Relaxed crystal structures

Hf2Sn2C (P-3m1), relaxed in r2SCAN:
{"group": "P-3m1", "cell": {"a": 3.287, "c": 11.026}, "sites": [["C", "1a", 0, 0, 0], ["Hf", "2d", "1/3", "2/3", 0.1126], ["Sn", "2d", "1/3", "2/3", 0.6559]]}

Hf4GaC2 (R-3m), relaxed in r2SCAN:
{"group": "R-3m", "cell": {"a": 3.278, "c": 73.474}, "sites": [["Hf", "6c", 0, 0, 0.6853], ["Hf", "6c", 0, 0, 0.0526], ["Hf", "6c", 0, 0, 0.114], ["Hf", "6c", 0, 0, 0.8149], ["Ga", "6c", 0, 0, 0.7499], ["C", "6c", 0, 0, 0.3693], ["C", "6c", 0, 0, 0.4638]]}
